Relaxed structures: I4/mmm Tb2O2Te(101) on Fd-3m Si(111)

2 cells of Tb2O2Te(101) on 4 of Si(111), with [010] along [10-1]; the film is strained by +2.0% and −2.0% in the plane and +0.4% along its normal. The learned potential PET-MAD placed the film on the substrate, for up to three pairs of terminations. DFT then relaxed up to 6 Å on each side of the interface, with the rest of the substrate held and the rest of the film rigid, and the same atoms of each slab alone.

The interface (4 H, 24 O, 64 Si, 24 Tb and 12 Te atoms), relaxed in r2SCAN+rVV10:
128
Lattice="3.8403 0 0 0 13.3032 0 0 0 60.48" pbc="T T F"
H 0.012 0.006 6.528
H 1.932 3.332 6.528
H 0.012 6.657 6.528
H 1.932 9.983 6.528
Si 0.009 0.004 8.022
Si 1.929 3.33 8.022
Si 0.009 6.655 8.022
Si 1.929 9.981 8.022
Si 1.928 1.111 8.778
Si 0.008 4.437 8.778
Si 1.928 7.763 8.778
Si 0.008 11.088 8.778
Si 1.929 1.112 11.127
Si 0.009 4.438 11.127
Si 1.929 7.764 11.127
Si 0.009 11.09 11.127
Si 0.01 2.22 11.906
Si 1.93 5.546 11.906
Si 0.01 8.872 11.906
Si 1.93 12.198 11.906
Si 0 2.217 14.253
Si 1.92 5.543 14.253
Si 0 8.869 14.253
Si 1.92 12.195 14.253
Si 0 0 15.037
Si 1.92 3.326 15.037
Si 0 6.652 15.037
Si 1.92 9.977 15.037
Si 0 0 17.389
Si 1.92 3.326 17.389
Si 0 6.652 17.389
Si 1.92 9.977 17.389
Si 1.92 1.109 18.173
Si 0 4.434 18.173
Si 1.92 7.76 18.173
Si 0 11.086 18.173
Si 1.92 1.109 20.524
Si 0 4.434 20.524
Si 1.92 7.76 20.524
Si 0 11.086 20.524
Si 0 2.217 21.308
Si 1.92 5.543 21.308
Si 0 8.869 21.308
Si 1.92 12.195 21.308
Si 0 2.217 23.66
Si 1.92 5.543 23.66
Si 0 8.869 23.66
Si 1.92 12.195 23.66
Si 0 0 24.444
Si 1.92 3.326 24.444
Si 0 6.652 24.444
Si 1.92 9.977 24.444
Si 1.917 3.346 26.843
Si 3.837 6.619 26.792
Si 1.917 9.97 26.787
Si 3.837 13.291 26.804
Si 1.917 7.744 27.514
Si 1.917 1.109 27.561
Si 3.837 11.071 27.564
Si 3.836 4.441 27.697
Si 1.914 7.772 29.85
Si 1.914 1.094 29.913
Si 3.834 11.067 29.92
Si 3.833 4.394 30.118
Si 1.913 12.151 30.593
Si 3.835 8.868 30.655
Si 3.834 2.146 30.801
Si 1.912 5.611 30.819
O 1.91 6.023 32.485
Tb 1.908 0.442 33.073
Tb 3.829 7.135 33.055
O 3.828 12.734 33.308
Te 1.909 9.299 34.266
Te 3.827 2.824 34.36
O 3.828 6.254 35.059
O 1.907 13.005 35.182
Tb 3.827 11.936 35.343
Tb 1.908 5.143 35.573
Tb 1.907 1.3 36.694
Tb 3.827 7.975 36.68
O 3.827 0.213 37.038
O 1.907 6.825 37.01
Te 3.826 3.898 37.986
Te 1.905 10.474 37.964
O 1.907 0.843 38.888
O 3.827 7.494 38.888
Tb 1.907 6.443 39.244
Tb 3.827 13.095 39.244
Tb 1.907 2.469 40.423
Tb 3.827 9.12 40.423
O 3.827 1.418 40.778
O 1.907 8.069 40.778
Te 3.829 5.058 41.709
Te 1.909 11.71 41.709
O 1.907 2.043 42.638
O 3.827 8.695 42.638
Tb 3.827 0.992 42.994
Tb 1.907 7.644 42.994
Tb 1.907 3.67 44.173
Tb 3.827 10.321 44.173
O 3.827 2.619 44.528
O 1.907 9.27 44.528
Te 3.829 6.259 45.459
Te 1.909 12.911 45.459
O 1.907 3.244 46.388
O 3.827 9.896 46.388
Tb 3.827 2.193 46.744
Tb 1.907 8.845 46.744
Tb 1.907 4.87 47.923
Tb 3.827 11.522 47.923
O 3.827 3.819 48.278
O 1.907 10.471 48.278
Te 1.909 0.808 49.209
Te 3.829 7.46 49.209
O 1.908 4.441 50.124
O 3.828 11.093 50.124
Tb 3.827 3.324 50.42
Tb 1.907 9.975 50.42
Tb 1.908 6.06 51.729
Tb 3.828 12.711 51.729
O 3.828 4.991 51.936
O 1.908 11.642 51.936
Te 1.908 1.907 52.918
Te 3.828 8.559 52.918
Tb 3.829 4.26 53.904
O 1.908 5.254 53.914
Tb 1.909 10.911 53.904
O 3.828 11.905 53.914

The strained slab of I4/mmm Tb2O2Te(101) alone (24 O, 24 Tb and 12 Te atoms), relaxed in r2SCAN+rVV10:
60
Lattice="3.8403 0 0 0 13.3032 0 0 0 34.56" pbc="T T F"
Tb 1.905 0.411 6.923
O 1.905 6.044 6.923
Tb 3.825 7.062 6.923
O 3.825 12.696 6.923
Te 3.825 2.744 7.908
Te 1.905 9.396 7.908
O 3.825 6.33 8.895
O 1.904 12.981 8.895
Tb 1.905 5.238 9.092
Tb 3.825 11.889 9.092
Tb 1.904 1.346 10.42
Tb 3.824 7.998 10.42
O 3.824 0.213 10.722
O 1.904 6.865 10.722
Te 3.822 3.857 11.647
Te 1.902 10.508 11.647
O 1.904 0.838 12.584
O 3.824 7.489 12.584
Tb 1.905 6.438 12.94
Tb 3.825 13.09 12.94
Tb 1.905 2.464 14.12
Tb 3.825 9.115 14.12
O 3.825 1.413 14.474
O 1.905 8.064 14.474
Te 3.826 5.053 15.406
Te 1.906 11.705 15.406
O 1.904 2.038 16.334
O 3.824 8.69 16.334
Tb 3.825 0.987 16.69
Tb 1.905 7.639 16.69
Tb 1.905 3.664 17.87
Tb 3.825 10.316 17.87
O 3.825 2.613 18.224
O 1.905 9.265 18.224
Te 3.826 6.254 19.156
Te 1.906 12.905 19.156
O 1.904 3.239 20.084
O 3.824 9.891 20.084
Tb 3.825 2.188 20.441
Tb 1.905 8.839 20.441
Tb 1.905 4.865 21.62
Tb 3.825 11.517 21.62
O 3.825 3.814 21.975
O 1.905 10.466 21.975
Te 1.906 0.803 22.906
Te 3.826 7.454 22.906
O 1.905 4.436 23.82
O 3.825 11.088 23.82
Tb 3.825 3.318 24.116
Tb 1.905 9.97 24.116
Tb 1.905 6.054 25.425
Tb 3.825 12.706 25.425
O 3.826 4.986 25.633
O 1.906 11.637 25.633
Te 1.905 1.902 26.614
Te 3.825 8.554 26.614
Tb 3.826 4.254 27.601
O 1.906 5.249 27.611
Tb 1.906 10.906 27.601
O 3.826 11.9 27.611
